Relaxed point defects in CaLaAlO4 (I4mm)

Each is one defect in a periodic cell, named by the atoms that it adds and removes. Nearby atoms may have rearranged, and its site needn't be the most stable one. Unless it was free, the lattice is the bulk crystal's, which may come from another functional.

One O vacancy (Al9Ca9La9O35, charge +2), relaxed in r2SCAN:
62
Lattice="-5.5519 -5.5519 -6.1731 -5.5519 5.5519 -6.1731 5.5519 -5.5519 -6.1731" pbc="T T T"
O -3.761 -3.763 -14.605
O -1.752 -5.552 -12.611
O -1.862 -1.861 -12.643
O -5.552 -1.752 -12.61
Ca -3.594 -3.595 -12.285
O -3.742 -5.552 -10.755
O -5.552 -3.743 -10.758
Al -1.837 -1.837 -10.778
Al -1.845 -5.553 -10.717
Al -5.553 -1.846 -10.715
O -0.001 -9.275 -10.614
O -1.845 -7.423 -10.578
O -1.843 -3.683 -10.578
O -7.423 -1.845 -10.577
O -3.683 -1.845 -10.577
O 0 -1.829 -10.614
O -9.273 -0.001 -10.615
O -1.832 -0.001 -10.613
O 0 -5.554 -10.518
O -5.553 0 -10.519
La 0 0.001 -8.942
La -0.001 -7.422 -8.812
La -3.662 -3.661 -8.823
La -0.001 -3.688 -8.812
La -7.42 -0.002 -8.813
La -3.687 -0.003 -8.813
O -1.941 -5.554 -8.57
O 1.94 -5.555 -8.568
O -5.554 -1.943 -8.57
O -5.553 1.939 -8.57
O -1.791 -1.794 -8.436
O 1.788 -1.792 -8.432
O -1.792 1.788 -8.432
O -3.69 -3.69 -6.47
O 3.688 -3.691 -6.469
O -3.69 3.689 -6.47
O -0.001 -3.8 -6.437
O -3.8 -0.001 -6.437
Ca -1.809 -5.554 -6.178
Ca 1.809 -5.553 -6.177
Ca -5.552 -1.812 -6.178
Ca -5.552 1.808 -6.177
Ca -1.958 -1.959 -6.113
Ca 1.956 -1.958 -6.113
Ca -1.958 1.956 -6.112
Al -3.717 -3.717 -4.607
Al 3.715 -3.717 -4.605
O -0.001 -1.809 -4.587
O -1.811 -0.001 -4.582
Al -3.716 3.715 -4.608
Al -0.001 -3.707 -4.543
Al -3.708 -0.001 -4.544
O -1.871 -3.708 -4.404
O 1.869 -3.708 -4.403
O -3.709 -1.871 -4.405
O -3.71 1.869 -4.405
Al -0.001 -0.001 -4.277
La 1.885 -1.889 -2.651
La -1.887 -1.89 -2.65
La -1.892 1.889 -2.649
O -0.001 0.001 -2.428
Ca -0.003 -0.001 -0.041

One O vacancy (Al9Ca9La9O35, charge +1, atomic moments summing to 0.3 μB), relaxed in r2SCAN:
62
Lattice="-5.5519 -5.5519 -6.1731 -5.5519 5.5519 -6.1731 5.5519 -5.5519 -6.1731" pbc="T T T"
O -3.726 -3.722 -14.66
O -1.796 -5.552 -12.616
O -1.859 -1.857 -12.639
O -5.552 -1.795 -12.615
Ca -0.001 -7.374 -12.345
Ca -3.65 -3.651 -12.307
Ca -0.001 -3.733 -12.345
Ca -7.372 -0.001 -12.345
Ca -3.734 -0.002 -12.345
Al -1.845 -1.845 -10.769
O -3.72 -5.552 -10.662
Al -1.846 -5.553 -10.722
O -5.553 -3.721 -10.666
Al -5.552 -1.847 -10.721
O -0.001 -9.264 -10.612
O -1.849 -7.413 -10.593
O -0.001 -5.552 -10.551
O -1.849 -3.692 -10.592
O -7.413 -1.849 -10.591
O -3.692 -1.849 -10.591
O -0.001 -1.842 -10.613
O -9.262 -0.001 -10.612
O -5.553 -0.001 -10.551
O -1.843 -0.001 -10.612
La 0.001 -0.002 -8.914
La -0.003 -7.414 -8.82
La -3.673 -3.67 -8.825
La 0 -3.691 -8.819
La -7.413 0.001 -8.82
La -3.692 -0.002 -8.82
O -1.894 -5.551 -8.546
O 1.891 -5.555 -8.545
O -5.555 -1.896 -8.547
O -1.829 -1.831 -8.489
O 1.829 -1.832 -8.487
O -1.829 1.825 -8.487
O -5.551 1.893 -8.546
O -3.695 -3.694 -6.466
O 3.693 -3.694 -6.466
O -3.694 3.693 -6.466
O -0.001 -3.757 -6.442
O -3.757 -0.001 -6.443
Ca -1.903 -1.904 -6.134
Ca 1.901 -1.904 -6.133
Ca -1.904 1.901 -6.134
Al -3.708 -3.708 -4.596
Al 3.707 -3.708 -4.596
Al -3.708 3.706 -4.597
Al -0.001 -3.707 -4.548
O -0.001 -1.833 -4.493
Al -3.707 -0.001 -4.549
O -1.834 -0.001 -4.489
O -1.861 -3.704 -4.418
O 1.86 -3.704 -4.418
O -3.705 -1.861 -4.419
O -3.705 1.86 -4.419
Al -0.001 -0.001 -4.325
La -1.88 -1.884 -2.652
La 1.883 -1.882 -2.652
La -1.882 1.877 -2.651
O 0 -0.003 -2.409
Ca -0.001 -0.002 -0.022

One Ca vacancy (Al9Ca8La9O36, charge -2), loosely relaxed in r2SCAN:
62
Lattice="-5.5519 -5.5519 -6.1731 -5.5519 5.5519 -6.1731 5.5519 -5.5519 -6.1731" pbc="T T T"
O -7.362 -3.735 -14.655
O -3.743 -3.75 -14.656
O -2.011 -9.091 -12.657
O -9.09 -2.011 -12.658
O -2.015 -2.019 -12.658
O -1.783 -5.554 -12.61
O -5.551 -1.787 -12.61
Ca -3.715 -3.719 -12.328
Ca 0.001 -3.701 -12.344
Ca -7.4 -0.002 -12.346
Al -1.831 -1.833 -10.835
Al -1.846 -5.555 -10.728
Al -5.552 -1.848 -10.728
O 0.001 -9.201 -10.626
O -1.85 -7.405 -10.553
O -3.683 -5.554 -10.646
O -5.553 -3.685 -10.647
O -1.851 -3.704 -10.551
O -7.402 -1.853 -10.554
O -3.701 -1.854 -10.552
O 0 -1.909 -10.625
O -9.2 -0.001 -10.627
O -1.907 -0.002 -10.629
O 0 -5.552 -10.547
O -5.548 -0.001 -10.546
La -0.011 -0.001 -8.919
La 0.007 -7.437 -8.832
La -7.392 -3.705 -8.807
La -3.72 -3.723 -8.807
La 0.008 -3.671 -8.822
La -7.439 -0.007 -8.834
La -3.655 0.002 -8.827
O -1.884 -5.556 -8.503
O 1.893 -5.555 -8.502
O -5.546 -1.883 -8.503
O -1.813 -1.821 -8.49
O 1.805 -1.808 -8.487
O -5.551 1.878 -8.498
O -3.538 -3.543 -6.484
O -0.002 -0.005 -6.459
O 0 -3.766 -6.435
O -3.767 -0.002 -6.437
Ca 1.85 -5.552 -6.174
Ca -5.55 -1.854 -6.173
Ca -1.836 -1.84 -6.157
Ca 1.835 -1.841 -6.157
Ca -1.839 1.835 -6.156
Al -3.719 -3.722 -4.663
Al 3.721 -3.723 -4.664
Al -3.72 3.719 -4.661
Al 0.001 -3.707 -4.555
Al -3.706 -0.003 -4.557
O -0.001 -1.871 -4.47
O -1.869 -0.001 -4.471
Al 0 -0.002 -4.538
O -1.85 -3.704 -4.376
O 1.851 -3.701 -4.377
O -3.699 -1.852 -4.38
O -3.7 1.848 -4.38
La -1.842 -1.845 -2.641
La 1.834 -1.834 -2.639
O -0.008 -0.002 -2.555

One La vacancy (Al9Ca9La8O36, charge -3), relaxed in r2SCAN:
62
Lattice="-5.5519 -5.5519 -6.1731 -5.5519 5.5519 -6.1731 5.5519 -5.5519 -6.1731" pbc="T T T"
O -3.555 -7.546 -14.732
O -3.553 -3.555 -14.732
O -1.957 -5.552 -12.645
O -5.553 -1.956 -12.646
O -1.833 -1.833 -12.615
Ca -3.776 -3.777 -12.394
Ca 0 -7.458 -12.326
Ca 0 -3.648 -12.325
Ca -7.457 -0.001 -12.327
Ca -3.646 -0.002 -12.327
Ca 0 -0.001 -12.183
Al -1.856 -5.553 -10.756
Al -5.552 -1.856 -10.759
O 0 -5.552 -10.671
Al -1.837 -1.837 -10.681
O -5.552 0 -10.673
O 0 -9.186 -10.631
O -1.862 -7.387 -10.632
O -1.862 -3.718 -10.632
O -7.386 -1.862 -10.633
O -3.718 -1.862 -10.634
O 0 -1.919 -10.631
O -9.184 0 -10.632
O -1.92 -0.001 -10.632
O -3.697 -5.552 -10.54
O -5.552 -3.698 -10.539
La -0.001 -7.488 -8.843
La -3.701 -7.4 -8.814
La -3.703 -3.701 -8.815
La 0.001 -3.617 -8.843
La -7.485 0.002 -8.842
La -3.618 -0.005 -8.842
O -1.995 -1.996 -8.559
O -1.997 1.992 -8.559
O -5.55 -5.552 -8.487
O -1.809 -5.552 -8.508
O 1.806 -5.554 -8.506
O -5.554 -1.809 -8.507
O -5.55 1.805 -8.504
O -0.001 -3.595 -6.472
O -3.596 0 -6.472
O -3.719 -3.719 -6.443
O 3.718 -3.718 -6.443
O -3.718 3.719 -6.443
O -0.002 -0.002 -6.335
Ca -1.776 -1.776 -6.221
Ca 1.777 -1.776 -6.22
Ca -1.776 1.774 -6.221
Al 0 -3.697 -4.586
Al -3.696 -0.001 -4.584
Al -3.715 -3.716 -4.51
O -1.834 -3.69 -4.459
O 1.834 -3.691 -4.459
Al 3.715 -3.716 -4.509
O -3.691 -1.834 -4.458
Al -0.001 -0.001 -4.51
O -3.691 1.834 -4.458
Al -3.715 3.715 -4.509
O 0.001 -1.855 -4.364
O -1.855 0 -4.365
La -1.848 -1.848 -2.641
La -1.85 1.846 -2.641

One La vacancy (Al9Ca9La8O36, charge -2, atomic moments summing to 0.9 μB), loosely relaxed in r2SCAN:
62
Lattice="-5.5519 -5.5519 -6.1731 -5.5519 5.5519 -6.1731 5.5519 -5.5519 -6.1731" pbc="T T T"
O -7.541 -3.557 -14.735
O -3.559 -3.556 -14.735
O -1.811 -9.291 -12.611
O -1.952 -5.552 -12.649
O -5.551 -1.957 -12.64
O -9.291 -1.811 -12.612
O -1.814 -1.812 -12.611
Ca -3.783 -3.786 -12.401
Ca 0 -7.458 -12.345
Ca 0 -3.646 -12.344
Ca -7.458 -0.002 -12.333
Ca -3.645 -0.001 -12.334
Ca -0.001 -0.002 -12.239
Al -1.849 -5.552 -10.766
Al -5.552 -1.853 -10.755
O 0 -5.552 -10.676
Al -1.841 -1.842 -10.681
O -5.551 0 -10.669
O 0 -9.206 -10.605
O -1.84 -7.391 -10.643
O -1.842 -3.714 -10.643
O -7.398 -1.851 -10.64
O -3.707 -1.851 -10.639
O 0 -1.9 -10.606
O -9.222 0 -10.604
O -1.882 -0.001 -10.604
O -3.683 -5.552 -10.541
O -5.552 -3.695 -10.534
La 0.001 -7.464 -8.818
La -7.402 -3.699 -8.806
La -3.701 -3.701 -8.807
La -0.002 -3.64 -8.818
La -7.468 -0.003 -8.829
La -3.634 0.002 -8.828
O -1.992 -1.997 -8.563
O 1.988 -1.996 -8.563
O -5.55 -5.551 -8.5
O -1.804 -5.554 -8.507
O 1.801 -5.551 -8.507
O -5.55 -1.807 -8.513
O -5.554 1.802 -8.512
O -0.001 -3.595 -6.468
O -3.6 0 -6.475
O -3.741 -3.741 -6.438
O -0.002 0 -6.326
Ca -1.768 -1.768 -6.229
Ca 1.768 -1.77 -6.228
Ca -1.769 1.768 -6.228
Al 0 -3.7 -4.583
Al -3.703 0 -4.593
Al -3.711 -3.71 -4.509
O -1.845 -3.702 -4.466
O 1.846 -3.702 -4.467
Al 3.712 -3.711 -4.508
O -3.712 -1.839 -4.47
Al 0 -0.001 -4.501
O -3.711 1.838 -4.47
Al -3.712 3.71 -4.508
O 0 -1.859 -4.36
O -1.869 0 -4.368
La 1.849 -1.855 -2.635
La -1.849 -1.85 -2.633

One Al vacancy (Al8Ca9La9O36, charge -3), loosely relaxed in r2SCAN:
62
Lattice="-5.5519 -5.5519 -6.1731 -5.5519 5.5519 -6.1731 5.5519 -5.5519 -6.1731" pbc="T T T"
La -5.543 -5.555 -15.073
O -3.704 -7.396 -14.68
O -3.708 -3.705 -14.681
O -1.85 -5.552 -12.635
O -5.554 -1.853 -12.634
O -1.82 -1.82 -12.642
Ca -3.874 -3.876 -12.258
Ca 0.001 -0.003 -12.289
Al -1.809 -5.554 -10.76
Al -1.857 -1.859 -10.774
Al -5.552 -1.811 -10.758
O 0 -9.254 -10.614
O -1.818 -7.419 -10.608
O 0 -5.554 -10.625
O -1.816 -3.689 -10.606
O 0 -1.853 -10.614
O -7.417 -1.819 -10.604
O -3.687 -1.819 -10.606
O -9.25 -0.002 -10.615
O -5.553 -0.002 -10.627
O -1.852 -0.002 -10.613
O -3.571 -5.553 -10.545
O -5.553 -3.573 -10.546
La -3.775 -7.326 -8.897
La -3.777 -3.778 -8.898
La -0.009 -7.427 -8.81
La 0.006 -3.681 -8.811
La -7.421 0.004 -8.81
La -3.694 -0.006 -8.811
O -1.771 -5.551 -8.477
O 1.77 -5.56 -8.479
O -5.56 -1.78 -8.479
O -1.842 -1.843 -8.509
O -5.549 1.773 -8.479
O -1.847 1.832 -8.507
O -5.55 -5.551 -8.296
O -0.001 -0.003 -6.687
O -3.732 -3.731 -6.469
O 0 -3.704 -6.462
O 3.734 -3.737 -6.47
O -3.703 -0.004 -6.462
O -3.731 3.731 -6.468
Ca -1.89 -5.554 -6.179
Ca 1.89 -5.557 -6.179
Ca -5.552 -1.894 -6.178
Ca -5.552 1.889 -6.178
Ca -1.678 -1.683 -6.086
Ca 1.679 -1.681 -6.087
Ca -1.68 1.675 -6.085
Al -3.695 -3.697 -4.601
Al 0 -3.745 -4.587
Al 3.695 -3.696 -4.603
Al -3.743 -0.002 -4.587
Al -3.695 3.693 -4.601
O -1.865 -3.735 -4.433
O 1.865 -3.737 -4.434
O 0.003 -1.983 -4.374
O -3.735 -1.867 -4.432
O -1.981 -0.004 -4.373
O -3.735 1.863 -4.435
La -1.768 -1.773 -2.726
La -1.78 1.764 -2.727

One Al vacancy (Al8Ca9La9O36, charge -2, atomic moments summing to 0.9 μB), loosely relaxed in r2SCAN:
62
Lattice="-5.5519 -5.5519 -6.1731 -5.5519 5.5519 -6.1731 5.5519 -5.5519 -6.1731" pbc="T T T"
O -7.366 -3.731 -14.667
O -3.737 -3.73 -14.667
O -1.819 -9.283 -12.641
O -1.832 -5.553 -12.636
O -5.552 -1.832 -12.634
O -1.822 -1.825 -12.64
Ca -3.817 -3.82 -12.258
Ca 0 -0.003 -12.3
Al -1.806 -5.554 -10.761
Al -1.855 -1.858 -10.771
Al -5.552 -1.808 -10.759
O 0 -9.268 -10.602
O -1.815 -7.423 -10.603
O -3.579 -5.555 -10.582
O 0 -5.554 -10.609
O -1.816 -3.685 -10.601
O -5.552 -3.581 -10.583
O -7.421 -1.816 -10.601
O -3.683 -1.816 -10.6
O 0 -1.84 -10.601
O -9.27 -0.002 -10.605
O -5.552 -0.002 -10.608
O -1.834 -0.002 -10.604
La -7.321 -3.779 -8.902
La -3.783 -3.783 -8.901
La 0.001 -0.002 -8.884
La 0 -7.415 -8.809
La -0.001 -3.695 -8.809
La -7.437 -0.002 -8.808
La -3.669 0 -8.809
O -1.81 -5.556 -8.49
O 1.81 -5.554 -8.491
O -5.552 -1.797 -8.496
O -1.816 -1.826 -8.495
O 1.813 -1.826 -8.495
O -5.551 1.793 -8.495
O -0.001 -0.005 -6.624
O -3.731 -3.729 -6.468
O -0.001 -3.723 -6.462
O -3.721 -0.002 -6.463
O -3.732 3.728 -6.467
Ca -1.89 -5.555 -6.183
Ca 1.89 -5.556 -6.183
Ca -5.551 -1.89 -6.185
Ca -5.552 1.886 -6.184
Ca -1.737 -1.739 -6.086
Ca 1.736 -1.739 -6.086
Ca -1.736 1.733 -6.085
Al -3.697 -3.698 -4.598
Al 0 -3.748 -4.587
Al 3.697 -3.699 -4.599
Al -3.746 -0.002 -4.588
Al -3.697 3.695 -4.599
O -1.869 -3.739 -4.428
O 1.869 -3.739 -4.43
O 0 -1.974 -4.409
O -3.737 -1.871 -4.429
O -1.974 -0.002 -4.409
O -3.736 1.867 -4.43
La -1.769 -1.775 -2.728
La 1.77 -1.777 -2.728
O 0 -0.002 -2.141

One interstitial O atom (Al9Ca9La9O37, charge -2), loosely relaxed in r2SCAN:
64
Lattice="-5.5519 -5.5519 -6.1731 -5.5519 5.5519 -6.1731 5.5519 -5.5519 -6.1731" pbc="T T T"
O -3.768 -3.791 -14.694
O -1.859 -8.777 -12.578
O -1.875 -5.601 -12.632
O -1.851 -2.422 -12.575
O -5.558 -1.921 -12.587
Ca -3.779 -0.042 -12.377
Ca -3.746 -3.795 -12.331
Ca -7.418 -0.046 -12.276
Al -1.867 -5.597 -10.766
Al -1.864 -1.951 -10.81
O -3.686 -5.598 -10.7
O -0.049 -5.597 -10.707
Al -5.56 -1.904 -10.697
O -1.866 -0.047 -10.725
O -0.038 -9.294 -10.599
O -7.419 -1.861 -10.579
O -3.694 -1.904 -10.612
O -0.036 -1.905 -10.594
O -9.286 -0.047 -10.583
O -5.549 -0.048 -10.585
O -5.571 -3.743 -10.548
O -1.866 -7.414 -10.414
O -1.869 -3.781 -10.408
La -0.046 -7.449 -8.793
La -3.686 -3.75 -8.792
La -0.052 -3.743 -8.792
La -7.419 -0.056 -8.809
La -3.664 -0.054 -8.823
La -0.064 -0.058 -8.824
O -5.213 -5.599 -8.613
O 1.472 -5.592 -8.62
O -5.508 -1.86 -8.529
O 1.787 -1.866 -8.525
O -5.511 1.763 -8.532
O -1.862 -5.597 -8.393
O -1.872 -1.815 -8.432
O -1.866 1.712 -8.441
O 3.676 -5.595 -7.386
O -3.722 -3.73 -6.41
O -0.011 -3.727 -6.41
O -3.641 -0.042 -6.397
O -0.087 -0.047 -6.395
O -3.731 3.631 -6.411
Ca -5.53 -1.853 -6.162
Ca 1.808 -1.853 -6.161
Ca -5.529 1.759 -6.161
Ca -5.521 5.499 -6.205
Ca -1.868 -1.855 -6.081
Ca -1.863 1.76 -6.082
Al 3.686 -3.695 -4.638
Al -3.726 -3.743 -4.52
Al -0.008 -3.743 -4.516
Al -3.747 -0.048 -4.472
Al 0.013 -0.047 -4.472
Al -3.725 3.648 -4.518
O -1.868 -3.787 -4.401
O 1.857 -3.743 -4.434
O -3.714 -1.903 -4.379
O -0.02 -1.902 -4.377
O -3.714 1.808 -4.378
O -1.867 -0.046 -4.284
La 1.872 -1.892 -2.623
La -1.873 -1.86 -2.514
La -1.865 1.772 -2.516

One interstitial O atom (Al9Ca9La9O37, charge -1, atomic moments summing to 0.9 μB), relaxed in r2SCAN:
64
Lattice="-5.5519 -5.5519 -6.1731 -5.5519 5.5519 -6.1731 5.5519 -5.5519 -6.1731" pbc="T T T"
O -3.737 -3.783 -14.678
O -1.784 -8.861 -12.589
O -1.839 -5.599 -12.595
O -1.785 -2.339 -12.588
O -5.57 -1.909 -12.587
Ca -3.706 -3.784 -12.315
Ca -7.434 -0.048 -12.287
Ca -3.869 -0.048 -12.292
Al -1.856 -1.939 -10.801
Al -1.857 -5.6 -10.713
Al -5.561 -1.903 -10.691
O -1.861 -0.047 -10.748
O -0.026 -9.3 -10.569
O -3.693 -5.599 -10.643
O -0.02 -5.599 -10.606
O -5.567 -3.743 -10.553
O -7.42 -1.865 -10.582
O -3.693 -1.901 -10.613
O -0.026 -1.898 -10.569
O -9.292 -0.047 -10.593
O -5.56 -0.047 -10.572
O -1.865 -7.426 -10.434
O -1.865 -3.772 -10.433
La -0.047 -7.476 -8.792
La -3.705 -3.749 -8.791
La -0.04 -3.721 -8.792
La -3.672 -0.05 -8.816
La -7.421 -0.042 -8.806
La -0.038 -0.05 -8.812
O 1.575 -5.601 -8.585
O -5.315 -5.6 -8.548
O -5.524 -1.859 -8.537
O 1.819 -1.863 -8.505
O -1.864 1.72 -8.452
O -5.518 1.764 -8.537
O -1.865 -5.597 -8.427
O -1.863 -1.82 -8.45
O 3.402 -5.601 -7.501
O -3.732 -3.735 -6.42
O -0.015 -3.737 -6.414
O -3.673 -0.048 -6.403
O -0.056 -0.046 -6.402
O -3.731 3.641 -6.42
Ca -5.534 -1.852 -6.154
Ca -5.534 1.757 -6.154
Ca -5.558 5.503 -6.193
Ca -1.857 -1.866 -6.098
Ca 1.847 -1.863 -6.142
Ca -1.857 1.769 -6.098
Al 3.696 -3.708 -4.627
Al -3.725 -3.749 -4.539
Al -0.009 -3.743 -4.519
Al -3.718 -0.047 -4.503
Al 0.002 -0.047 -4.491
Al -3.725 3.654 -4.54
O -1.868 -3.781 -4.41
O 1.859 -3.746 -4.439
O -3.71 -1.907 -4.384
O -0.014 -1.903 -4.381
O -3.709 1.812 -4.385
O -1.862 -0.048 -4.313
La -1.852 -1.939 -2.576
La 1.852 -1.893 -2.618
La -1.855 1.84 -2.575

One interstitial Ca atom (Al9Ca10La9O36, charge +2), loosely relaxed in r2SCAN:
64
Lattice="-5.5519 -5.5519 -6.1731 -5.5519 5.5519 -6.1731 5.5519 -5.5519 -6.1731" pbc="T T T"
La -5.555 -5.546 -15.03
O -3.628 -3.703 -14.805
O -1.852 -5.56 -12.711
O -1.85 -1.837 -12.712
O -1.852 -9.25 -12.614
O -5.579 -5.464 -12.622
O -5.576 -1.933 -12.623
Ca -7.401 -3.697 -12.358
Ca -3.738 -3.701 -12.435
Ca -7.404 -0.531 -12.263
Al -1.851 -5.54 -10.889
Al -1.851 -1.859 -10.891
Al -1.85 -9.251 -10.72
Al -5.518 -5.536 -10.703
Al -5.519 -1.862 -10.706
O -9.238 -0.014 -10.661
O -5.566 -0.014 -10.662
O -0.012 -9.252 -10.553
O -1.851 -7.374 -10.592
O -3.674 -5.551 -10.635
O -0.028 -5.552 -10.634
O -5.526 -3.699 -10.597
O -1.852 -3.699 -10.637
O -7.403 -1.933 -10.556
O -3.674 -1.847 -10.634
O -0.028 -1.845 -10.632
O -1.852 -0.025 -10.59
La -3.809 -3.707 -8.988
La 0.107 -3.702 -8.988
La -3.694 -7.389 -8.859
La -0.001 -7.403 -8.856
La -7.401 0.012 -8.871
La -3.7 -0.001 -8.858
O -5.533 -5.559 -8.6
O 1.825 -5.557 -8.601
O -5.526 -1.845 -8.6
O 1.825 -1.841 -8.602
O -5.62 1.856 -8.629
O -1.856 1.852 -8.549
O -1.845 -5.493 -8.327
O -1.852 -1.908 -8.327
Ca -1.85 -3.702 -6.956
O -3.988 -3.702 -6.502
O 0.287 -3.698 -6.499
O -3.675 0.09 -6.45
O -3.679 3.617 -6.45
Ca -5.518 1.852 -6.257
Ca -5.557 -5.514 -6.213
Ca 1.854 -5.515 -6.214
Ca -5.556 -1.886 -6.211
Ca 1.855 -1.883 -6.214
Ca -1.851 -1.317 -6.088
O -1.851 -3.7 -4.703
Al -3.729 -3.699 -4.605
Al 0.027 -3.699 -4.601
O -3.687 -1.832 -4.49
O -0.015 -1.832 -4.488
Al -3.736 0.015 -4.533
Al -3.736 3.69 -4.532
O 1.862 -3.698 -4.379
O -1.851 0.088 -4.384
O -3.727 1.853 -4.426
La -1.856 -1.858 -2.701
La -1.852 1.853 -2.641

One interstitial La atom (Al9Ca9La10O36, charge +3), loosely relaxed in r2SCAN:
64
Lattice="-5.5519 -5.5519 -6.1731 -5.5519 5.5519 -6.1731 5.5519 -5.5519 -6.1731" pbc="T T T"
O -3.611 -7.362 -14.73
O -3.781 -3.685 -14.533
Ca -5.732 -3.681 -13.132
O -1.81 -9.235 -12.652
O -1.73 -5.516 -12.555
O -1.73 -1.86 -12.554
O -5.404 -1.593 -12.627
Ca -3.656 -7.421 -12.327
La -3.236 -3.693 -12.236
Al -1.788 -9.238 -10.82
O -5.469 -3.685 -10.843
Al -5.493 -5.56 -10.719
O -7.356 -1.87 -10.653
Al -9.211 -1.8 -10.651
Al -5.49 -1.811 -10.718
O 0.055 -9.239 -10.584
O -1.788 -7.421 -10.565
Al -1.766 -5.593 -10.578
O -3.618 -5.527 -10.559
O -3.618 -1.847 -10.562
Al -1.766 -1.781 -10.59
O -9.181 0.036 -10.583
O -1.791 0.047 -10.569
O 0.058 -5.564 -10.537
O -1.707 -3.687 -10.494
O 0.058 -1.809 -10.538
O -5.498 0.02 -10.52
La 0.099 -7.266 -8.943
La 0.095 -0.108 -8.939
La -7.313 -0.012 -8.85
La -3.656 -7.413 -8.807
La -7.334 -3.686 -8.823
La -3.664 -3.687 -8.765
La -3.653 0.039 -8.807
La 0.066 -3.683 -8.743
O 1.942 -5.564 -8.56
O -5.519 -5.464 -8.583
O -5.514 -1.908 -8.583
O -1.788 -5.561 -8.545
O -1.793 -1.812 -8.538
O -5.511 1.867 -8.488
O -1.873 1.862 -8.301
O -3.628 -3.69 -6.466
O 0.154 -0.22 -6.452
O 0.043 -3.686 -6.392
O -3.763 0.032 -6.396
O -3.76 3.698 -6.396
Ca -5.499 -5.57 -6.193
Ca -1.749 -5.534 -6.162
Ca 1.893 -5.506 -6.154
Ca -5.502 -1.801 -6.194
Ca -1.752 -1.845 -6.157
Ca -5.499 1.867 -6.115
Ca -2.449 1.86 -6.036
Al -3.65 -3.688 -4.635
Al 0.056 -3.686 -4.503
Al -3.66 -0.023 -4.474
O -1.806 0.05 -4.485
O -1.816 -3.689 -4.352
O 1.921 -3.685 -4.388
O -3.628 -1.86 -4.412
O 0.05 -1.84 -4.353
O -3.749 1.865 -4.311
La -1.761 -1.811 -2.675

One interstitial La atom (Al9Ca9La10O36, charge +2, atomic moments summing to 0.6 μB), loosely relaxed in r2SCAN:
64
Lattice="-5.5519 -5.5519 -6.1731 -5.5519 5.5519 -6.1731 5.5519 -5.5519 -6.1731" pbc="T T T"
La -5.462 -5.633 -15.105
O -3.619 -7.361 -14.734
O -3.907 -3.686 -14.563
O -7.41 -3.686 -14.459
Ca -5.731 -3.686 -13.082
O -1.823 -9.237 -12.664
O -5.403 -1.592 -12.621
O -1.724 -5.581 -12.53
O -1.723 -1.792 -12.53
Ca -11.052 -0.022 -12.367
Ca -3.652 -7.41 -12.327
La -3.198 -3.688 -12.289
Ca -7.309 0.011 -12.323
Al -1.789 -9.239 -10.83
O -5.472 -3.686 -10.81
Al -5.495 -5.564 -10.707
O -7.359 -1.879 -10.665
Al -5.495 -1.809 -10.706
O 0.049 -9.238 -10.64
Al -1.767 -5.602 -10.578
O -3.617 -5.528 -10.571
Al -9.208 -1.793 -10.638
O -3.616 -1.846 -10.572
Al -1.766 -1.771 -10.581
O -9.181 0.041 -10.589
O -1.793 -7.431 -10.547
O 0.059 -5.57 -10.533
O -1.7 -3.687 -10.518
O 0.059 -1.803 -10.533
O -5.502 0.024 -10.52
O -1.793 0.057 -10.548
La 0.093 -7.292 -8.933
La -3.657 -7.421 -8.8
La -7.334 -3.683 -8.84
La -3.664 -3.688 -8.783
La 0.069 -3.687 -8.753
La -7.314 0.042 -8.8
La -3.657 0.048 -8.801
O 1.936 -5.563 -8.563
O -5.507 -5.467 -8.586
O -5.503 -1.907 -8.587
O -1.789 -5.55 -8.549
O -1.791 -1.826 -8.549
O -5.396 1.864 -8.495
O -3.601 -3.687 -6.47
O 0.037 -3.686 -6.401
O 0.149 -0.23 -6.448
O -3.765 0.024 -6.394
O -3.764 3.707 -6.393
Ca 1.901 -5.516 -6.153
Ca -5.501 -1.799 -6.194
Ca -1.757 -1.833 -6.151
Ca -5.508 1.864 -6.141
Ca -2.475 1.865 -6.041
Al -3.654 -3.687 -4.639
Al 0.063 -3.687 -4.519
Al -3.656 -0.028 -4.465
O -1.808 0.06 -4.492
O 1.925 -3.686 -4.424
O -3.628 -1.862 -4.417
O -1.812 -3.687 -4.344
O 0.049 -1.845 -4.346
O -3.758 1.865 -4.319
La -1.761 -1.864 -2.628

One interstitial Al atom (Al10Ca9La9O36, charge +3), loosely relaxed in r2SCAN:
64
Lattice="-5.5519 -5.5519 -6.1731 -5.5519 5.5519 -6.1731 5.5519 -5.5519 -6.1731" pbc="T T T"
La -5.515 -5.525 -15.012
O -3.607 -3.697 -14.811
O -7.401 -3.701 -14.704
O -1.85 -5.651 -12.711
O -1.852 -1.746 -12.71
O -1.85 -9.25 -12.572
O -5.549 -5.467 -12.595
O -5.547 -1.928 -12.595
Ca -3.776 -3.699 -12.393
Ca -7.402 -3.699 -12.308
Ca -7.402 -0.553 -12.183
Al -1.85 -5.551 -10.926
Al -1.85 -1.846 -10.925
Al -1.851 -9.25 -10.686
Al -5.508 -5.521 -10.652
O -1.851 -3.698 -10.703
Al -5.508 -1.877 -10.652
O 0.012 -9.25 -10.601
O -3.651 -5.57 -10.578
O -0.051 -5.569 -10.577
O -5.507 -3.699 -10.581
O -3.65 -1.827 -10.577
O -0.05 -1.827 -10.578
O -9.225 -0.018 -10.62
O -5.58 -0.018 -10.619
O -1.851 -7.361 -10.484
O -7.402 -1.958 -10.494
O -1.85 -0.036 -10.483
La -3.758 -3.696 -8.932
La 0.053 -3.697 -8.932
La 0.032 -7.424 -8.839
La -7.398 -3.701 -8.772
La -7.404 -0.022 -8.838
La -3.736 0.028 -8.84
O -5.507 -5.563 -8.561
O 1.809 -5.563 -8.561
O -5.513 -1.834 -8.56
O 1.811 -1.837 -8.561
O -5.648 1.852 -8.639
O -1.852 -5.106 -7.987
O -1.851 -2.29 -7.986
Al -1.852 -3.698 -6.793
O -3.724 -3.7 -6.494
O 0.021 -3.7 -6.495
O -3.705 0.084 -6.421
O -3.705 3.621 -6.422
Ca -5.521 -5.525 -6.19
Ca 1.82 -5.525 -6.19
Ca -5.522 -1.874 -6.189
Ca 1.821 -1.875 -6.189
Ca -5.477 1.852 -6.219
Ca -1.851 -1.293 -6.007
O -1.851 -3.698 -4.904
Al -3.704 -3.699 -4.586
Al 0.002 -3.699 -4.587
Al -3.745 0.03 -4.478
Al -3.745 3.675 -4.48
O 1.838 -3.699 -4.429
O -3.674 -1.828 -4.445
O -0.028 -1.829 -4.447
O -3.745 1.853 -4.407
O -1.85 0.112 -4.319
La 1.816 -1.877 -2.668
La -1.848 -1.82 -2.662
